Relaxed structures from a DFT study of P on N's site at the threading edge (a-type) dislocation in GaN (P63mc)

They can include metastable forms and reference structures, such as a clean host or a free molecule. Learned potentials proposed many of the starting structures, and made any amorphous part.

The defect in the dipole's cell (Ga340N339P), relaxed in r2SCAN:
680
Lattice="27.1054 0 -0.0001 1.511 27.6512 -0.0001 0 0 10.3674" pbc="T T T"
Ga 16.184 1.619 0.001
Ga 19.521 1.556 0.001
Ga 22.86 1.602 0
Ga 12.809 1.784 0.003
Ga 26.249 1.754 0.001
Ga 2.555 1.937 0.001
Ga 9.42 1.954 0.002
Ga 17.881 4.293 0
Ga 21.163 4.278 0
Ga 4.122 4.736 0.002
Ga 7.863 4.758 0.003
Ga 19.523 7.01 0.001
Ga 22.721 7.03 -0.001
Ga 16.333 7.074 0.001
Ga 17.974 9.801 0.005
Ga 21.077 9.765 0.004
Ga 24.171 9.84 0.003
Ga 14.909 9.941 0.005
Ga 27.199 10.038 0.001
Ga 11.896 10.134 0.004
Ga 19.522 12.53 0.006
Ga 22.59 12.546 0.003
Ga 16.493 12.681 0.007
Ga 25.598 12.753 0
Ga 13.503 12.899 0.005
Ga 10.529 13.127 0.004
Ga 4.456 13.265 0
Ga 7.517 13.288 0.002
Ga 18.04 15.388 0.007
Ga 15.081 15.668 0.008
Ga 12.082 15.866 0.007
Ga 2.904 15.972 0.002
Ga 9.05 16.017 0.006
Ga 5.974 16.056 0.003
Ga 16.739 18.425 0.011
Ga 13.699 18.61 0.012
Ga 1.29 18.683 0.001
Ga 10.624 18.75 0.008
Ga 4.388 18.797 0.003
Ga 7.511 18.818 0.005
Ga 15.524 21.307 0.008
Ga 2.678 21.493 0
Ga 9.115 21.546 0.004
Ga 12.322 21.455 0.006
Ga 5.9 21.561 0.002
Ga 21.017 23.707 0.01
Ga 24.556 23.924 0.001
Ga 17.474 23.976 0.009
Ga 14.123 24.095 0.006
Ga 27.958 24.108 0
Ga 4.201 24.248 0
Ga 10.8 24.235 0.003
Ga 7.505 24.29 0.002
Ga 19.339 26.503 0.001
Ga 22.72 26.496 0.001
Ga 15.917 26.695 0.006
Ga 26.143 26.668 0.002
Ga 2.445 26.846 0.001
Ga 12.542 26.851 0.004
Ga 5.834 26.998 0.001
Ga 9.171 26.998 0.001
Ga 19.627 17.959 0.06
Ga 18.653 21.292 0.081
N 17.977 9.81 1.95
N 21.079 9.771 1.947
N 24.174 9.85 1.946
N 27.214 10.049 1.944
N 11.878 10.148 1.949
N 3.037 10.375 1.925
N 8.943 10.422 1.927
N 5.989 10.652 1.902
N 19.527 12.549 1.941
N 22.579 12.568 1.937
N 16.502 12.695 1.947
N 25.586 12.769 1.939
N 13.511 12.918 1.95
N 1.439 13.065 1.937
N 10.535 13.139 1.943
N 4.441 13.294 1.931
N 7.529 13.317 1.933
N 21.043 15.269 1.918
N 18.041 15.408 1.938
N 24.028 15.463 1.929
N 26.979 15.78 1.938
N 12.089 15.883 1.949
N 2.891 15.99 1.94
N 9.06 16.034 1.945
N 5.973 16.071 1.942
N 22.487 18.112 1.9
N 16.691 18.441 1.947
N 25.372 18.493 1.932
N 1.293 18.696 1.942
N 4.388 18.803 1.946
N 7.513 18.824 1.949
N 23.478 21.168 1.93
N 26.595 21.343 1.949
N 19.52 1.531 1.966
N 16.188 1.591 1.967
N 22.857 1.573 1.966
N 26.251 1.725 1.965
N 12.809 1.756 1.968
N 2.56 1.911 1.968
N 9.416 1.932 1.97
N 5.992 2.091 1.976
N 17.881 4.278 1.962
N 21.165 4.262 1.961
N 24.473 4.332 1.962
N 14.583 4.374 1.964
N 0.731 4.493 1.964
N 11.237 4.541 1.967
N 4.167 4.708 1.973
N 7.815 4.731 1.975
N 19.524 7.005 1.956
N 22.735 7.025 1.955
N 16.322 7.072 1.958
N 25.957 7.139 1.955
N 13.119 7.214 1.959
N 2.094 7.358 1.953
N 9.891 7.418 1.956
N 5.213 7.797 1.953
N 6.781 7.81 1.954
N 14.905 9.952 1.952
N 15.085 15.686 1.952
N 19.56 18.049 1.968
N 13.681 18.626 1.954
N 10.623 18.761 1.951
N 18.536 21.188 2.005
N 15.468 21.309 1.958
N 2.688 21.487 1.952
N 9.111 21.542 1.957
N 12.305 21.455 1.958
N 5.902 21.555 1.955
N 21.024 23.64 1.981
N 17.49 23.91 1.974
N 24.562 23.9 1.966
N 14.124 24.074 1.967
N 27.961 24.084 1.96
N 4.201 24.227 1.961
N 10.802 24.218 1.964
N 7.506 24.274 1.963
N 19.345 26.464 1.973
N 22.714 26.46 1.972
N 26.142 26.636 1.966
N 15.926 26.653 1.97
N 2.444 26.816 1.964
N 12.545 26.824 1.967
N 5.83 26.971 1.968
N 9.175 26.974 1.969
Ga 19.893 19.92 2.424
Ga 22.137 19.942 2.47
Ga 17.848 0.677 2.594
Ga 21.192 0.672 2.593
Ga 14.463 0.84 2.597
Ga 24.586 0.823 2.594
Ga 0.889 1.002 2.595
Ga 11.078 1.012 2.597
Ga 4.307 1.174 2.593
Ga 7.676 1.178 2.593
Ga 16.215 3.441 2.594
Ga 19.52 3.38 2.594
Ga 22.831 3.42 2.593
Ga 12.876 3.596 2.595
Ga 26.186 3.563 2.593
Ga 2.483 3.752 2.598
Ga 9.494 3.775 2.599
Ga 5.993 3.97 2.599
Ga 17.908 6.121 2.595
Ga 21.136 6.104 2.594
Ga 14.684 6.218 2.595
Ga 24.375 6.172 2.593
Ga 0.531 6.329 2.592
Ga 11.446 6.382 2.594
Ga 3.82 6.532 2.593
Ga 8.174 6.557 2.596
Ga 19.52 8.843 2.597
Ga 16.401 8.913 2.599
Ga 22.652 8.862 2.596
Ga 25.761 8.975 2.597
Ga 13.322 9.057 2.6
Ga 1.704 9.184 2.598
Ga 10.291 9.25 2.6
Ga 4.613 9.554 2.591
Ga 7.379 9.572 2.591
Ga 17.979 11.641 2.599
Ga 21.06 11.599 2.596
Ga 24.138 11.681 2.595
Ga 14.942 11.794 2.6
Ga 27.157 11.891 2.592
Ga 11.947 12 2.597
Ga 3.011 12.196 2.592
Ga 8.975 12.243 2.595
Ga 5.991 12.407 2.593
Ga 19.513 14.366 2.595
Ga 22.583 14.384 2.591
Ga 16.493 14.526 2.601
Ga 25.59 14.6 2.589
Ga 13.524 14.767 2.598
Ga 1.444 14.896 2.591
Ga 10.531 14.971 2.597
Ga 4.451 15.098 2.595
Ga 7.51 15.121 2.596
Ga 21.049 17.061 2.583
Ga 18.029 17.22 2.611
Ga 24.022 17.284 2.58
Ga 15.125 17.534 2.6
Ga 26.946 17.616 2.589
Ga 12.113 17.72 2.599
Ga 2.868 17.812 2.593
Ga 5.956 17.891 2.595
Ga 9.053 17.857 2.597
Ga 16.945 20.26 2.615
Ga 25.098 20.308 2.585
Ga 1.13 20.519 2.588
Ga 13.842 20.459 2.598
Ga 4.314 20.63 2.591
Ga 10.686 20.591 2.595
Ga 7.505 20.652 2.593
Ga 19.142 22.947 2.615
Ga 22.909 22.928 2.584
Ga 15.748 23.129 2.593
Ga 26.324 23.157 2.584
Ga 2.567 23.314 2.588
Ga 12.424 23.286 2.593
Ga 5.866 23.388 2.591
Ga 9.141 23.376 2.593
Ga 21.029 25.547 2.591
Ga 17.585 25.739 2.6
Ga 24.473 25.73 2.592
Ga 14.195 25.907 2.596
Ga 27.888 25.914 2.592
Ga 4.168 26.066 2.592
Ga 7.504 26.116 2.592
Ga 10.831 26.059 2.594
N 17.912 6.126 4.548
N 21.129 6.111 4.547
N 14.708 6.218 4.547
N 24.35 6.178 4.545
N 0.45 6.321 4.542
N 11.532 6.368 4.544
N 3.563 6.49 4.522
N 8.438 6.513 4.524
N 19.517 8.838 4.541
N 16.403 8.904 4.542
N 22.646 8.857 4.539
N 13.34 9.042 4.541
N 25.745 8.964 4.536
N 1.666 9.164 4.532
N 10.334 9.226 4.536
N 4.542 9.539 4.503
N 7.455 9.557 4.504
N 17.969 11.626 4.538
N 21.059 11.588 4.535
N 24.146 11.666 4.532
N 14.937 11.779 4.541
N 27.163 11.877 4.533
N 11.944 11.979 4.54
N 3.008 12.191 4.524
N 8.981 12.236 4.527
N 5.992 12.372 4.513
N 19.501 14.341 4.527
N 22.595 14.36 4.522
N 16.49 14.52 4.539
N 25.598 14.591 4.527
N 13.518 14.747 4.543
N 1.451 14.886 4.53
N 10.525 14.959 4.538
N 4.458 15.082 4.529
N 7.504 15.104 4.531
N 21.052 16.993 4.491
N 18.063 17.228 4.531
N 24 17.283 4.508
N 15.145 17.519 4.547
N 26.93 17.607 4.531
N 12.119 17.71 4.545
N 2.863 17.804 4.536
N 9.051 17.849 4.541
N 5.953 17.885 4.538
N 20.238 19.852 4.51
N 21.814 19.863 4.511
N 24.949 20.3 4.537
N 28.188 20.519 4.544
N 4.299 20.634 4.546
N 7.504 20.656 4.548
N 17.844 0.7 4.561
N 21.195 0.698 4.56
N 14.465 0.861 4.56
N 24.585 0.852 4.557
N 0.887 1.03 4.558
N 11.08 1.034 4.561
N 4.312 1.207 4.563
N 7.672 1.208 4.564
N 19.519 3.396 4.555
N 22.829 3.44 4.554
N 16.215 3.457 4.555
N 12.885 3.609 4.556
N 26.178 3.583 4.554
N 2.47 3.766 4.561
N 9.509 3.785 4.563
N 5.994 4.029 4.575
N 17.109 20.244 4.559
N 13.896 20.454 4.557
N 10.7 20.592 4.551
N 19.202 22.964 4.572
N 22.859 22.96 4.556
N 15.774 23.134 4.562
N 26.301 23.171 4.552
N 2.558 23.332 4.552
N 12.433 23.298 4.558
N 5.863 23.402 4.552
N 9.142 23.389 4.554
N 21.03 25.58 4.569
N 17.595 25.753 4.565
N 24.468 25.755 4.559
N 14.2 25.926 4.56
N 27.884 25.941 4.556
N 4.17 26.093 4.557
N 7.504 26.137 4.557
N 10.829 26.082 4.56
Ga 4.886 7.715 5.087
Ga 7.112 7.733 5.09
Ga 19.648 18.077 5.136
Ga 18.837 21.123 5.14
Ga 16.186 1.616 5.186
Ga 19.52 1.553 5.184
Ga 22.86 1.601 5.184
Ga 12.813 1.777 5.186
Ga 26.248 1.753 5.184
Ga 2.555 1.936 5.184
Ga 9.422 1.952 5.186
Ga 5.993 2.124 5.182
Ga 17.881 4.292 5.184
Ga 21.162 4.278 5.183
Ga 14.59 4.388 5.183
Ga 24.466 4.351 5.182
Ga 0.711 4.507 5.179
Ga 11.259 4.55 5.18
Ga 4.122 4.736 5.186
Ga 7.864 4.757 5.187
Ga 19.523 7.01 5.185
Ga 22.721 7.031 5.183
Ga 16.333 7.074 5.184
Ga 25.912 7.142 5.181
Ga 13.165 7.212 5.182
Ga 1.947 7.35 5.181
Ga 10.042 7.405 5.183
Ga 17.974 9.803 5.189
Ga 21.076 9.767 5.187
Ga 24.169 9.844 5.186
Ga 14.91 9.943 5.189
Ga 27.198 10.041 5.185
Ga 11.896 10.134 5.188
Ga 3.015 10.374 5.18
Ga 8.97 10.419 5.182
Ga 5.991 10.576 5.169
Ga 19.521 12.536 5.189
Ga 22.585 12.556 5.187
Ga 16.496 12.688 5.19
Ga 25.593 12.76 5.183
Ga 13.503 12.899 5.189
Ga 1.448 13.055 5.182
Ga 10.529 13.127 5.187
Ga 4.455 13.266 5.184
Ga 7.517 13.288 5.185
Ga 21.043 15.242 5.189
Ga 18.052 15.41 5.197
Ga 24.024 15.46 5.179
Ga 15.081 15.666 5.192
Ga 26.986 15.765 5.182
Ga 12.082 15.866 5.191
Ga 2.9 15.973 5.185
Ga 9.049 16.017 5.19
Ga 5.972 16.057 5.187
Ga 22.419 18.103 5.165
Ga 16.73 18.415 5.209
Ga 25.334 18.474 5.183
Ga 13.7 18.609 5.195
Ga 1.277 18.683 5.185
Ga 10.624 18.75 5.192
Ga 4.382 18.797 5.187
Ga 7.509 18.817 5.189
Ga 23.22 21.134 5.16
Ga 15.566 21.292 5.196
Ga 26.51 21.334 5.177
Ga 2.661 21.49 5.182
Ga 9.116 21.545 5.188
Ga 12.333 21.453 5.19
Ga 5.895 21.56 5.185
Ga 21.03 23.701 5.197
Ga 17.513 23.909 5.196
Ga 24.547 23.914 5.187
Ga 14.136 24.084 5.188
Ga 27.951 24.102 5.183
Ga 4.198 24.246 5.184
Ga 10.804 24.233 5.187
Ga 7.505 24.288 5.185
Ga 19.342 26.496 5.187
Ga 22.719 26.494 5.185
Ga 15.93 26.673 5.189
Ga 26.14 26.665 5.186
Ga 2.443 26.844 5.185
Ga 12.547 26.846 5.188
Ga 5.834 26.996 5.184
Ga 9.172 26.997 5.185
N 19.583 18.085 7.045
N 19.52 1.531 7.149
N 22.857 1.573 7.15
N 26.251 1.726 7.149
N 17.881 4.278 7.146
N 21.165 4.262 7.145
N 24.473 4.332 7.145
N 14.584 4.374 7.148
N 0.731 4.493 7.148
N 19.524 7.006 7.14
N 22.735 7.026 7.139
N 16.322 7.073 7.141
N 25.957 7.139 7.139
N 13.119 7.215 7.143
N 2.094 7.358 7.137
N 9.891 7.418 7.14
N 5.213 7.797 7.136
N 6.781 7.81 7.138
N 17.978 9.811 7.134
N 21.079 9.773 7.131
N 24.173 9.851 7.129
N 14.906 9.954 7.135
N 27.214 10.049 7.127
N 11.879 10.149 7.133
N 3.037 10.375 7.109
N 8.944 10.422 7.111
N 5.989 10.652 7.086
N 19.528 12.552 7.124
N 22.578 12.571 7.12
N 16.505 12.702 7.131
N 25.587 12.767 7.122
N 13.512 12.92 7.134
N 1.44 13.065 7.121
N 10.536 13.139 7.126
N 4.441 13.294 7.114
N 7.529 13.317 7.116
N 21.042 15.279 7.108
N 18.051 15.424 7.127
N 24.031 15.46 7.11
N 15.088 15.69 7.136
N 26.981 15.779 7.122
N 12.091 15.884 7.133
N 2.892 15.99 7.123
N 9.061 16.034 7.128
N 5.974 16.071 7.126
N 22.499 18.103 7.078
N 16.702 18.45 7.147
N 25.376 18.494 7.118
N 13.688 18.625 7.137
N 1.295 18.696 7.125
N 4.39 18.803 7.13
N 7.515 18.824 7.133
N 10.626 18.761 7.135
N 18.575 21.182 7.063
N 23.499 21.181 7.088
N 15.486 21.309 7.145
N 26.603 21.347 7.124
N 2.692 21.488 7.133
N 9.114 21.542 7.14
N 12.311 21.454 7.142
N 5.904 21.555 7.138
N 14.124 24.073 7.149
N 27.963 24.085 7.143
N 4.202 24.227 7.144
N 10.803 24.218 7.148
N 7.507 24.274 7.146
N 26.143 26.637 7.149
N 2.445 26.816 7.148
N 16.189 1.591 7.152
N 12.81 1.755 7.15
N 2.56 1.912 7.152
N 9.416 1.932 7.153
N 5.992 2.091 7.159
N 11.238 4.541 7.15
N 4.168 4.708 7.157
N 7.815 4.731 7.159
N 21.029 23.636 7.175
N 17.491 23.903 7.156
N 24.565 23.902 7.151
N 19.346 26.463 7.158
N 22.714 26.46 7.155
N 15.927 26.651 7.151
N 12.546 26.824 7.151
N 5.831 26.972 7.151
N 9.176 26.974 7.152
Ga 19.913 19.935 7.537
Ga 22.177 19.937 7.603
Ga 17.848 0.677 7.777
Ga 21.192 0.671 7.776
Ga 14.463 0.839 7.779
Ga 24.586 0.824 7.777
Ga 0.889 1.002 7.778
Ga 11.078 1.012 7.78
Ga 4.307 1.174 7.776
Ga 7.677 1.178 7.777
Ga 16.215 3.441 7.778
Ga 19.52 3.38 7.777
Ga 22.831 3.42 7.777
Ga 12.876 3.596 7.778
Ga 26.186 3.564 7.777
Ga 2.483 3.752 7.781
Ga 9.495 3.775 7.782
Ga 5.994 3.97 7.782
Ga 17.908 6.121 7.779
Ga 21.135 6.104 7.778
Ga 14.684 6.218 7.778
Ga 24.375 6.173 7.777
Ga 0.531 6.33 7.776
Ga 11.447 6.382 7.777
Ga 3.82 6.532 7.777
Ga 8.174 6.557 7.78
Ga 19.52 8.844 7.781
Ga 16.401 8.914 7.782
Ga 22.652 8.863 7.78
Ga 25.761 8.975 7.78
Ga 13.323 9.058 7.783
Ga 1.704 9.184 7.781
Ga 10.292 9.25 7.783
Ga 4.613 9.554 7.775
Ga 7.38 9.572 7.775
Ga 17.98 11.643 7.782
Ga 21.061 11.601 7.779
Ga 24.137 11.682 7.777
Ga 14.945 11.797 7.782
Ga 27.158 11.89 7.776
Ga 11.948 12.001 7.781
Ga 3.012 12.196 7.776
Ga 8.976 12.243 7.779
Ga 5.991 12.407 7.777
Ga 19.515 14.368 7.779
Ga 22.584 14.387 7.772
Ga 16.499 14.535 7.781
Ga 25.592 14.598 7.771
Ga 13.528 14.769 7.782
Ga 1.445 14.896 7.775
Ga 10.533 14.971 7.78
Ga 4.452 15.098 7.778
Ga 7.511 15.121 7.78
Ga 21.039 17.082 7.751
Ga 18.072 17.25 7.773
Ga 24.03 17.277 7.762
Ga 15.136 17.537 7.788
Ga 26.95 17.615 7.772
Ga 12.118 17.721 7.782
Ga 2.87 17.812 7.776
Ga 5.958 17.891 7.778
Ga 9.056 17.858 7.78
Ga 16.993 20.282 7.776
Ga 25.113 20.313 7.761
Ga 1.135 20.52 7.767
Ga 13.854 20.458 7.776
Ga 4.316 20.63 7.773
Ga 10.69 20.591 7.777
Ga 7.507 20.652 7.776
Ga 19.131 22.926 7.779
Ga 22.917 22.925 7.776
Ga 15.747 23.132 7.775
Ga 26.327 23.158 7.767
Ga 2.568 23.315 7.771
Ga 12.425 23.286 7.776
Ga 5.866 23.388 7.774
Ga 9.142 23.376 7.776
Ga 21.03 25.543 7.776
Ga 17.585 25.737 7.776
Ga 24.474 25.732 7.774
Ga 14.195 25.907 7.778
Ga 27.888 25.915 7.775
Ga 4.169 26.066 7.775
Ga 7.504 26.116 7.776
Ga 10.831 26.059 7.777
N 17.845 0.706 9.745
N 21.196 0.699 9.744
N 14.458 0.876 9.741
N 24.586 0.854 9.74
N 0.888 1.032 9.742
N 11.077 1.039 9.744
N 4.312 1.208 9.747
N 7.671 1.21 9.748
N 19.519 3.397 9.738
N 22.829 3.441 9.738
N 16.215 3.459 9.739
N 12.882 3.614 9.739
N 26.178 3.584 9.738
N 2.471 3.767 9.745
N 9.508 3.786 9.747
N 17.912 6.126 9.732
N 21.129 6.111 9.731
N 14.708 6.219 9.731
N 24.351 6.177 9.729
N 0.451 6.321 9.725
N 11.531 6.37 9.728
N 3.564 6.49 9.706
N 8.438 6.514 9.708
N 19.517 8.838 9.725
N 16.402 8.903 9.726
N 22.647 8.856 9.723
N 13.339 9.041 9.724
N 25.747 8.961 9.72
N 1.667 9.163 9.716
N 10.334 9.227 9.72
N 4.542 9.538 9.687
N 7.455 9.557 9.688
N 17.968 11.624 9.721
N 21.061 11.585 9.718
N 24.151 11.66 9.715
N 14.934 11.776 9.724
N 27.168 11.872 9.716
N 11.944 11.98 9.724
N 3.01 12.189 9.707
N 8.982 12.236 9.711
N 5.994 12.371 9.697
N 19.502 14.335 9.711
N 22.61 14.346 9.703
N 16.48 14.509 9.719
N 25.611 14.58 9.71
N 13.518 14.749 9.727
N 1.457 14.883 9.713
N 10.525 14.959 9.721
N 4.461 15.08 9.712
N 7.505 15.104 9.715
N 21.072 16.977 9.674
N 18.057 17.205 9.705
N 24.041 17.258 9.69
N 15.148 17.524 9.732
N 26.95 17.602 9.714
N 12.119 17.71 9.729
N 2.873 17.802 9.719
N 9.052 17.848 9.725
N 5.957 17.884 9.722
N 22.101 19.86 9.68
N 17.078 20.284 9.742
N 25.043 20.306 9.717
N 13.878 20.456 9.736
N 28.22 20.52 9.725
N 4.31 20.634 9.728
N 10.695 20.592 9.733
N 7.505 20.656 9.731
N 22.879 22.951 9.748
N 19.128 23.056 9.75
N 15.755 23.152 9.747
N 26.313 23.177 9.737
N 2.563 23.334 9.736
N 12.427 23.301 9.741
N 5.865 23.403 9.736
N 9.141 23.39 9.738
N 17.575 25.799 9.742
N 24.471 25.762 9.742
N 14.193 25.935 9.743
N 27.887 25.945 9.739
N 4.172 26.095 9.741
N 7.503 26.138 9.741
N 10.826 26.084 9.743
N 5.994 4.03 9.758
P 20.367 19.983 9.792
N 21.031 25.585 9.753
Ga 4.886 7.714 10.271
Ga 7.112 7.733 10.273
Ga 5.993 2.125 10.366
Ga 14.589 4.389 10.366
Ga 24.466 4.35 10.365
Ga 0.712 4.507 10.363
Ga 11.257 4.553 10.364
Ga 25.913 7.14 10.364
Ga 13.165 7.212 10.366
Ga 1.948 7.349 10.364
Ga 10.041 7.407 10.366
Ga 3.015 10.373 10.364
Ga 8.97 10.419 10.366
Ga 5.992 10.576 10.353
Ga 1.45 13.053 10.366
Ga 21.057 15.221 10.365
Ga 24.041 15.443 10.365
Ga 26.993 15.762 10.365
Ga 22.469 18.062 10.36
Ga 25.361 18.473 10.363
Ga 23.366 21.142 10.358
Ga 26.56 21.341 10.364
